Relaxed crystal structures

La2CrO4 (I4/mmm), relaxed in r2SCAN+U:
{"group": "I4/mmm", "cell": {"a": 4.044, "c": 12.564}, "sites": [["La", "4e", 0, 0, 0.3507], ["Cr", "2a", 0, 0, 0], ["O", "4c", 0, 0.5, 0], ["O", "4d", 0, 0.5, 0.25]]}

LaCrO3 (Im-3), relaxed in r2SCAN+U:
{"group": "Im-3", "cell": {"a": 7.772}, "sites": [["La", "2a", 0, 0, 0], ["La", "6b", 0, 0.5, 0.5], ["Cr", "8c", 0.25, 0.25, 0.25], ["O", "24g", 0, 0.2727, 0.224]]}
